Relaxed structures: Nb on InAs(110)

The contact is strained to fit the semiconductor's face, in one or more orientations, and the learned potential PET-MAD chose the terminations. DFT then relaxed each cell, with the semiconductor's middle held.

A periodic cell with two interfaces (As49In43Nb71), relaxed in r2SCAN:
163
Lattice="4.319 6.1079 0 -12.9569 6.1079 0 -2.6837 -1.9638 36.2771" pbc="T T T"
As -2.16 1.527 1.08
In -12.957 6.108 1.08
In -8.638 6.108 1.08
In -4.319 6.108 1.08
In 0 6.108 1.08
As -10.797 7.635 1.08
As -6.478 7.635 1.08
As -2.159 7.635 1.08
In -6.478 3.054 3.239
In -2.159 3.054 3.239
As -8.638 4.581 3.239
As -4.319 4.581 3.239
As 0 4.581 3.239
In -10.797 9.162 3.239
In -6.478 9.162 3.239
As -8.638 10.689 3.239
As -2.16 1.527 5.399
In -12.957 6.108 5.399
In -8.638 6.108 5.399
In -4.319 6.108 5.399
In 0 6.108 5.399
As -10.797 7.635 5.399
As -6.478 7.635 5.399
As -2.159 7.635 5.399
In -6.464 3.425 7.239
In -6.489 9.172 7.563
As -8.645 10.736 7.647
In -2.129 2.928 7.72
As 0.049 4.636 7.677
As -8.691 4.717 7.688
In -10.781 9.084 7.662
As -4.261 4.698 7.863
In 0.229 0.883 9.08
In 0.923 6.792 9.124
In -9.345 6.939 9.3
In -5.791 6.953 9.33
In -4.478 4.404 10.767
As -1.616 0.242 11.231
As -1.269 3.697 11.207
As -0.769 7.405 11.205
As -10.64 9.019 11.235
As -7.816 5.056 11.313
As -11.188 5.693 11.252
As -3.964 7.778 11.297
As -7.361 8.486 11.306
Nb 0.3 1.689 12.302
Nb -9.755 3.713 12.419
Nb -2.494 5.778 12.427
Nb -5.93 6.473 12.425
Nb -9.258 7.065 12.378
Nb -8.819 10.46 12.38
Nb -3.02 2.304 12.479
Nb -6.462 3.102 12.476
In 0.721 5.023 12.581
Nb -4.467 4.415 14.003
Nb -11.217 5.737 14.048
Nb -0.68 7.143 14.043
Nb -10.708 9.085 14.047
Nb -1.553 0.312 14.068
Nb -1.2 3.637 14.102
Nb -7.849 5.08 14.096
Nb -3.987 7.798 14.078
Nb -7.354 8.461 14.072
Nb 0.333 1.67 15.638
Nb 0.795 5.035 15.613
Nb -2.57 5.736 15.64
Nb -5.895 6.417 15.625
Nb -9.274 7.062 15.647
Nb -8.798 10.481 15.622
Nb -3.076 2.327 15.668
Nb -6.41 3.071 15.656
Nb -9.761 3.687 15.66
Nb -1.625 0.291 17.24
Nb -4.962 0.992 17.237
Nb -4.488 4.384 17.242
Nb -7.831 5.048 17.247
Nb -11.213 5.743 17.23
Nb -7.367 8.446 17.231
Nb -10.737 9.123 17.214
Nb -1.112 3.697 17.265
Nb -4.006 7.758 17.267
Nb 0.315 1.666 18.84
Nb -3.052 2.352 18.816
Nb -9.756 3.676 18.807
Nb 0.79 5.066 18.825
Nb -2.555 5.757 18.831
Nb -5.908 6.408 18.829
Nb -9.278 7.116 18.797
Nb -8.815 10.482 18.797
Nb -6.395 3.018 18.856
Nb -1.597 0.334 20.43
Nb -1.099 3.731 20.423
Nb -7.795 5.051 20.399
Nb -11.213 5.739 20.378
Nb -7.349 8.442 20.401
Nb -10.738 9.13 20.447
Nb -4.956 1.036 20.453
Nb -4.483 4.371 20.453
Nb -3.96 7.786 20.459
Nb -9.756 3.684 21.923
Nb -9.273 7.102 21.915
Nb -3.018 2.37 21.982
Nb -13.138 4.347 21.963
Nb 0.842 5.097 21.985
Nb -2.537 5.76 22.004
Nb -5.886 6.43 21.986
Nb 0.344 1.692 22.06
Nb -6.381 3.016 22.147
Nb -7.839 5.085 23.542
Nb -11.191 5.649 23.49
Nb -1.081 3.813 23.553
Nb -4.423 4.36 23.633
Nb -1.534 0.336 23.652
Nb -4.896 1.02 23.747
Nb -4.023 7.744 23.698
Nb -7.35 8.461 23.826
Nb -10.764 9.141 23.829
As -9.361 7.026 24.604
As -2.868 2.384 24.706
As -9.674 3.744 24.651
As -13.092 4.429 24.713
As -5.929 6.284 24.709
As 0.827 5.104 24.75
As -2.534 5.772 24.772
In -6.541 2.968 25.61
In -0.366 0.972 26.269
As -11.308 8.765 26.595
As -7.069 8.601 26.744
In -4.612 7.509 26.863
In -4.223 1.91 27.14
In -9.267 7.302 27.309
In -6.909 3.989 28.508
In -2.727 4.035 28.608
As -0.612 5.769 28.596
In -11.508 4.193 28.729
In 1.525 4.232 28.723
As -4.806 5.659 28.738
As -13.594 5.787 28.65
As -9.164 5.373 28.96
In -4.843 1.09 30.878
In -0.524 1.09 30.878
As -11.322 2.617 30.878
As -7.003 2.617 30.878
As -2.684 2.617 30.878
In -9.162 7.198 30.878
In -4.843 7.198 30.878
As -11.322 8.725 30.878
As -4.843 -0.437 33.038
In -11.322 4.144 33.038
In -7.003 4.144 33.038
In -2.684 4.144 33.038
In 1.635 4.144 33.038
As -13.481 5.671 33.038
As -9.162 5.671 33.038
As -4.843 5.671 33.038
In -4.843 1.09 35.197
In -0.524 1.09 35.197
As -11.322 2.617 35.197
As -7.003 2.617 35.197
As -2.684 2.617 35.197
In -9.162 7.198 35.197
In -4.843 7.198 35.197
As -11.322 8.725 35.197

A periodic cell with two interfaces (As47In42Nb72), relaxed in r2SCAN:
161
Lattice="8.6379 6.1079 0 -8.6379 6.1079 0 2.1976 0.6403 35.9399" pbc="T T T"
As 2.16 1.527 1.08
In -4.319 6.108 1.08
In 0 6.108 1.08
In 4.319 6.108 1.08
In 8.638 6.108 1.08
As -2.159 7.635 1.08
As 2.16 7.635 1.08
As 6.478 7.635 1.08
In -2.16 3.054 3.239
In 2.16 3.054 3.239
As -4.319 4.581 3.239
As 0 4.581 3.239
As 4.319 4.581 3.239
In -2.16 9.162 3.239
In 2.159 9.162 3.239
As 0 10.689 3.239
As 2.16 1.527 5.399
In -4.319 6.108 5.399
In 0 6.108 5.399
In 4.319 6.108 5.399
In 8.638 6.108 5.399
As -2.16 7.635 5.399
As 2.159 7.635 5.399
As 6.478 7.635 5.399
As 0.007 10.536 7.511
In 2.254 3.124 7.609
In -2.27 9.128 7.586
In -2.165 2.874 7.717
As -4.215 4.733 7.664
As 4.337 4.815 7.663
In 2.329 9.134 7.661
As -0.021 4.495 7.862
In -3.822 7.116 8.92
In 4.151 7.24 9.081
In 7.399 6.065 9.231
In 2.832 2.506 10.606
In 0.23 4.559 10.611
As 4.909 5.152 11.239
As 2.002 7.184 11.232
As -0.824 9.332 11.188
As 3.977 9.962 11.225
As -1.746 1.966 11.314
As -7.473 6.012 11.261
As -2.669 6.546 11.304
Nb 7.333 5.609 12.216
Nb 4.463 7.587 12.237
Nb 1.578 9.651 12.236
Nb -2.321 4.223 12.417
Nb 2.57 4.9 12.447
Nb -5.1 6.198 12.37
Nb -0.345 6.997 12.386
Nb -3.172 8.956 12.364
Nb 0.581 2.17 12.503
Nb 3.032 2.512 13.917
Nb 0.136 4.581 13.931
Nb 4.936 5.237 13.998
Nb -2.746 6.597 14.032
Nb 2.059 7.281 14
Nb -0.81 9.307 13.973
Nb 3.973 9.995 13.999
Nb 1.107 12.016 14.011
Nb 6.848 7.958 14.056
Nb -3.222 8.972 15.547
Nb 1.592 9.656 15.539
Nb 0.651 2.214 15.586
Nb -2.228 4.234 15.588
Nb 2.549 4.895 15.554
Nb 7.351 5.568 15.552
Nb -5.128 6.273 15.576
Nb -0.308 6.935 15.571
Nb 4.471 7.618 15.559
Nb 3.086 2.567 17.179
Nb 0.211 4.592 17.188
Nb 5.029 5.27 17.16
Nb -2.661 6.612 17.191
Nb 2.143 7.32 17.183
Nb 6.92 7.98 17.189
Nb -0.744 9.354 17.175
Nb 4.04 10.012 17.189
Nb 1.175 12.039 17.178
Nb 2.685 4.96 18.738
Nb 7.498 5.627 18.746
Nb -3.072 9.043 18.732
Nb 0.767 2.269 18.755
Nb -2.106 4.29 18.791
Nb -4.972 6.312 18.773
Nb -0.184 6.978 18.754
Nb 4.605 7.69 18.764
Nb 1.733 9.717 18.75
Nb 3.223 2.625 20.366
Nb 0.325 4.636 20.396
Nb 5.141 5.315 20.354
Nb -2.536 6.666 20.375
Nb 2.264 7.361 20.37
Nb 7.047 8.054 20.375
Nb -0.602 9.388 20.351
Nb 4.172 10.077 20.407
Nb 1.321 12.1 20.353
Nb 0.843 2.275 21.908
Nb 2.766 4.995 21.948
Nb 7.559 5.674 21.909
Nb -4.928 6.342 21.908
Nb -0.121 7.013 21.903
Nb 4.695 7.716 21.915
Nb -2.992 9.055 21.938
Nb 1.804 9.736 22.034
Nb -2.065 4.317 22.052
Nb -0.658 9.41 23.493
Nb 1.318 12.154 23.538
Nb 3.234 2.631 23.619
Nb 5.188 5.341 23.616
Nb -2.544 6.738 23.585
Nb 2.336 7.305 23.554
Nb 7.112 7.958 23.55
Nb 0.401 4.647 23.668
Nb 4.116 10.084 23.651
As -4.948 6.37 24.624
As -0.098 7.075 24.617
As 0.836 2.259 24.654
As 2.787 4.999 24.737
As 7.625 5.623 24.685
As 4.715 7.739 24.656
As -2.99 9.062 24.727
In -2.077 4.25 25.164
In 1.623 9.641 25.398
In 4.859 4.927 26.805
In 0.417 4.522 26.939
In 3.98 10.6 27.003
In -2.104 7.885 27.538
As -2.151 5.284 27.935
As 0.297 8.882 27.972
As 4.128 2.653 28.144
In -6.284 6.644 28.244
As 0.139 2.132 28.301
In 1.876 6.711 28.319
In 6.464 6.893 28.433
As 4.17 8.248 28.374
In 0.038 3.694 30.541
In 4.357 3.694 30.541
As -2.121 5.221 30.541
As 2.198 5.221 30.541
As 6.517 5.221 30.541
In 0.038 9.802 30.541
In 4.357 9.802 30.541
As 2.198 11.329 30.541
As 0.038 2.167 32.701
In -6.44 6.748 32.701
In -2.121 6.748 32.701
In 2.198 6.748 32.701
In 6.517 6.748 32.701
As -4.281 8.275 32.701
As 0.038 8.275 32.701
As 4.357 8.275 32.701
In 0.038 3.694 34.86
In 4.357 3.694 34.86
As -2.121 5.221 34.86
As 2.198 5.221 34.86
As 6.517 5.221 34.86
In 0.038 9.802 34.86
In 4.357 9.802 34.86
As 2.198 11.329 34.86

A periodic cell with two interfaces (As56In50Nb75), relaxed in r2SCAN:
181
Lattice="4.319 6.1079 0 -12.9569 6.1079 0 0.9581 -4.5113 40.4368" pbc="T T T"
In 0 0 1.08
As -2.159 1.527 1.08
In -8.638 6.108 1.08
In -4.319 6.108 1.08
In 0 6.108 1.08
As -10.797 7.635 1.08
As -6.478 7.635 1.08
As -2.16 7.635 1.08
In -6.478 3.054 3.239
In -2.16 3.054 3.239
In 2.159 3.054 3.239
As -8.638 4.581 3.239
As -4.319 4.581 3.239
As 0 4.581 3.239
In -6.478 9.162 3.239
As -8.638 10.689 3.239
In 0 0 5.399
As -2.16 1.527 5.399
In -8.638 6.108 5.399
In -4.319 6.108 5.399
In 0 6.108 5.399
As -10.797 7.635 5.399
As -6.478 7.635 5.399
As -2.159 7.635 5.399
In -6.367 3.194 7.393
As -8.626 4.501 7.479
In -6.547 9.229 7.484
In -2.136 2.992 7.616
In 2.206 3.06 7.564
As 0.019 4.555 7.647
As -4.205 4.67 7.642
As -8.659 10.78 7.607
As -6.516 7.628 9.54
As -2.05 7.802 9.487
In -8.527 5.931 9.647
As -10.633 7.521 9.635
In 0.052 0.078 9.812
In -0.063 6.114 9.834
In -4.255 6.339 9.762
As -2.176 1.549 9.882
In -5.815 3.006 11.704
In -9.942 8.568 11.915
As -8.317 10.752 11.923
In -2.132 3.202 12.025
In -6.85 8.492 11.975
As -8.115 5.408 12.319
As -4.593 5.653 12.366
As -1.218 6.193 12.466
As -4.13 8.789 12.471
As 0.562 3.491 12.569
Nb -6.248 4.481 14.173
Nb -3.019 4.92 14.264
Nb -8.507 6.989 14.289
Nb -5.577 7.314 14.311
Nb -2.549 7.731 14.263
In -3.88 2.138 14.384
Nb -9.309 4.122 14.441
Nb -7.959 9.863 14.369
Nb 0.031 5.26 14.475
Nb -0.737 2.258 14.559
Nb 2.155 2.946 14.584
As -11.078 6.417 14.749
As -1.623 -0.497 14.869
Nb -4.309 6.073 16.544
Nb -7.999 2.794 16.603
Nb -1.952 3.683 16.592
Nb -7.299 5.61 16.614
Nb -1.325 6.549 16.596
Nb -5.038 3.339 16.677
Nb -6.658 8.436 16.659
Nb -2.689 0.912 16.848
Nb 0.373 1.316 16.792
Nb 0.987 4.146 16.781
Nb -9.609 7.947 16.79
Nb 3.977 4.567 16.922
Nb -10.28 5.092 16.859
Nb -6.823 1.589 18.826
Nb -3.154 4.889 18.823
Nb -3.871 2.098 18.906
Nb -6.153 4.43 18.888
Nb -0.187 5.379 18.917
Nb -5.468 7.214 18.882
Nb -1.479 -0.285 19.024
Nb 1.52 0.192 19.02
Nb -0.876 2.544 18.969
Nb 2.169 2.987 19.007
Nb -9.08 3.905 18.986
Nb -8.437 6.742 18.978
Nb -7.728 9.546 19.029
Nb -5.044 3.248 21.11
Nb -0.245 -1.449 21.224
Nb -2.642 0.878 21.177
Nb -8.003 2.721 21.204
Nb -2.004 3.686 21.157
Nb 1.037 4.163 21.188
Nb -4.342 6.023 21.161
Nb -1.371 6.479 21.15
Nb 0.4 1.359 21.254
Nb 3.425 1.842 21.255
Nb -10.205 5.129 21.294
Nb -7.284 5.562 21.273
Nb -6.588 8.395 21.265
Nb -3.907 2.022 23.239
Nb -0.166 5.257 23.343
Nb -1.423 -0.23 23.41
Nb -6.866 1.468 23.434
Nb -0.734 2.529 23.435
Nb 2.302 3.05 23.428
Nb -3.157 4.713 23.441
Nb 1.647 0.208 23.478
Nb -11.999 3.507 23.496
Nb -9.069 3.885 23.534
Nb -6.131 4.304 23.521
Nb -8.326 6.741 23.507
Nb -5.417 7.104 23.492
As -3.094 0.721 25.266
Nb -5.736 0.188 25.622
Nb 1.112 4.206 25.583
Nb -0.242 -1.303 25.682
Nb 0.691 1.467 25.708
Nb 3.608 1.951 25.746
Nb -5.014 2.869 25.72
Nb -10.14 5.092 25.747
Nb -1.926 3.257 25.848
Nb -7.211 5.448 25.823
Nb -4.217 5.675 25.847
Nb -6.511 8.338 25.779
Nb -7.911 2.537 25.852
As -1.111 1.003 27.421
As 0.936 -2.396 27.643
As -0.547 4.719 27.597
As 2.233 0.653 27.711
As -5.218 7.069 27.716
Nb -3.572 0.918 27.839
As -6.347 4.009 27.802
As -3.635 3.507 27.908
In 2.441 3.596 28.107
In -6.705 1.057 28.233
In -9.223 3.68 28.252
In -8.028 7.071 28.252
In 0.208 2.024 29.51
As -3.408 0.289 30.501
In -5.471 4.84 30.502
As -3.108 6.109 30.616
In -1.391 -1.465 30.725
In -0.942 4.501 30.709
As -7.704 6.3 30.747
In -9.783 4.626 30.799
As 0.884 -0.104 30.949
As -5.511 3.235 32.738
In -7.573 1.56 32.81
In -3.416 1.606 32.823
As -9.765 3.079 32.923
As -1.227 3.09 32.95
As 3.045 3.119 32.895
In -7.686 7.803 32.92
In 0.917 1.569 32.956
In -1.201 -1.457 35.038
As -3.361 0.07 35.038
As 0.958 0.07 35.038
In -9.839 4.651 35.038
In -5.52 4.651 35.038
In -1.201 4.651 35.038
As -7.68 6.178 35.038
As -3.361 6.178 35.038
As -1.201 -2.984 37.198
In -7.68 1.597 37.198
In -3.361 1.597 37.198
In 0.958 1.597 37.198
As -9.839 3.124 37.198
As -5.52 3.124 37.198
As -1.201 3.124 37.198
In -7.68 7.705 37.198
In -1.201 -1.457 39.357
As -7.68 0.07 39.357
As -3.361 0.07 39.357
As 0.958 0.07 39.357
In -9.839 4.651 39.357
In -5.52 4.651 39.357
In -1.201 4.651 39.357
As -7.68 6.178 39.357

A periodic cell with two interfaces (As51In50Nb73), relaxed in r2SCAN:
174
Lattice="4.319 6.1079 0 -12.9569 6.1079 0 0.1791 2.7104 38.5478" pbc="T T T"
As -2.16 1.527 1.08
In -8.638 6.108 1.08
In -4.319 6.108 1.08
In 0 6.108 1.08
As -10.797 7.635 1.08
As -6.478 7.635 1.08
As -2.159 7.635 1.08
In -8.638 12.216 1.08
In -2.16 3.054 3.239
As -8.638 4.581 3.239
As -4.319 4.581 3.239
As 0 4.581 3.239
In -10.797 9.162 3.239
In -6.478 9.162 3.239
In -2.159 9.162 3.239
As -8.638 10.689 3.239
As -2.16 1.527 5.399
In -8.638 6.108 5.399
In -4.319 6.108 5.399
In 0 6.108 5.399
As -10.797 7.635 5.399
As -6.478 7.635 5.399
As -2.16 7.635 5.399
In -8.638 12.216 5.399
In -2.13 3.237 7.436
As -8.611 10.562 7.435
As -4.407 4.523 7.471
In -10.931 9.3 7.546
As -4.213 10.518 7.5
As -0.055 4.837 7.72
In -2.1 8.848 7.729
In -6.432 8.897 7.886
In -7.486 6.076 9.202
In 4.023 6.329 9.227
In -0.801 6.949 9.558
As 1.856 7.859 9.66
In -4.532 5.655 9.814
As -11.042 8.27 10.116
As -6.514 10.181 10.471
Nb -6.105 7.758 11.091
In -2.403 4.033 11.177
In -8.859 7.137 11.455
Nb -7.251 12.312 11.51
As -0.835 9.284 11.739
As 0.186 4.667 11.776
As 3.203 5.472 11.788
As -3.691 8.391 11.791
Nb 1.449 7.487 12.499
Nb -0.201 2.121 12.643
Nb -6.618 5.233 12.559
Nb -1.261 6.747 12.593
Nb -3.943 5.947 12.713
Nb -10.536 9.149 12.68
Nb -7.791 9.727 12.731
Nb -4.984 10.505 12.667
Nb -1.54 4.194 14.028
Nb -4.186 3.416 14.123
Nb -10.693 6.514 14.069
Nb -7.955 7.263 14.113
Nb -5.336 8.001 14.066
Nb -2.592 8.816 14.122
Nb 1.171 5.013 14.151
Nb -9.053 11.868 14.244
Nb 0.837 2.416 15.413
Nb -5.637 5.472 15.417
Nb -2.96 6.221 15.442
Nb -0.261 6.974 15.397
Nb 2.439 7.754 15.412
Nb -6.702 10.025 15.436
Nb -4.006 10.821 15.405
Nb -9.416 9.269 15.467
Nb -3.298 3.645 16.808
Nb -0.605 4.405 16.8
Nb 2.114 5.156 16.838
Nb -9.744 6.68 16.814
Nb -4.383 8.234 16.828
Nb -1.686 9 16.836
Nb -7.057 7.456 16.853
Nb -8.121 12.03 16.853
Nb -0.95 1.8 18.108
Nb -2.045 6.402 18.116
Nb 0.686 7.156 18.13
Nb -11.184 8.671 18.125
Nb -7.428 4.875 18.216
Nb -4.74 5.635 18.191
Nb -8.46 9.436 18.207
Nb -5.767 10.195 18.196
Nb -2.379 3.801 19.52
Nb 0.362 4.556 19.488
Nb -0.768 9.156 19.52
Nb -9.905 11.407 19.549
Nb -7.198 12.173 19.529
Nb -8.829 6.848 19.591
Nb -6.167 7.611 19.571
Nb -3.476 8.399 19.604
Nb -0.057 1.983 20.732
Nb -1.118 6.549 20.715
Nb -3.811 5.842 20.915
Nb 1.633 7.301 20.882
Nb -10.241 8.8 20.883
Nb -6.499 5.036 21.011
Nb -7.506 9.64 20.953
Nb -4.853 10.399 21.014
Nb -1.367 4.028 22.229
Nb 1.459 4.673 22.228
Nb 0.235 9.372 22.184
Nb -5.251 7.827 22.284
Nb -2.47 8.59 22.318
Nb -8.895 11.775 22.34
Nb -6.269 12.389 22.343
Nb -7.93 7.05 22.388
As -12.187 8.343 23.169
As -9.016 9.322 23.203
In -0.083 6.696 23.338
Nb -2.815 6.071 23.614
Nb -5.509 5.252 23.778
Nb 2.575 7.758 23.842
Nb -6.538 9.719 23.933
Nb -3.866 10.647 23.867
As -3.211 3.751 24.633
As -4.149 8.09 24.618
Nb -0.4 4.017 24.829
Nb -1.45 8.775 24.868
As -5.852 12.175 24.886
In 2.457 5.203 25.007
In -7.354 7.151 25.28
As -1.43 6.24 25.934
In -8.209 13.29 25.957
As -2.248 10.786 26.348
In 0.903 7.654 26.464
In -8.163 9.601 26.844
As -11.19 9.708 26.922
In -4.798 9.754 26.954
In -1.137 3.308 27.65
In -2.067 6.051 28.678
As -8.542 7.439 28.671
As -4.234 7.567 28.661
In -6.231 11.686 28.708
In -6.346 5.98 28.843
As -8.553 13.122 28.776
In 2.228 5.438 28.952
As 0.301 7.24 29.017
In 0.112 2.621 30.945
As -1.944 4.362 30.895
As -1.98 10.39 30.917
In -8.413 8.745 30.964
In -4.151 8.824 30.986
As -6.304 10.355 31.02
In 0.243 8.936 31.056
As -10.633 10.159 31.134
In -6.299 5.764 33.149
In -1.98 5.764 33.149
In 2.339 5.764 33.149
As -8.459 7.291 33.149
As -4.14 7.291 33.149
As 0.179 7.291 33.149
In -6.299 11.872 33.149
As -8.459 13.399 33.149
In 0.179 2.71 35.309
As -1.98 4.237 35.309
In -8.459 8.818 35.309
In -4.14 8.818 35.309
In 0.179 8.818 35.309
As -10.618 10.345 35.309
As -6.299 10.345 35.309
As -1.98 10.345 35.309
In -6.299 5.764 37.468
In -1.98 5.764 37.468
In 2.339 5.764 37.468
As -8.459 7.291 37.468
As -4.14 7.291 37.468
As 0.179 7.291 37.468
In -6.299 11.872 37.468
As -8.459 13.399 37.468
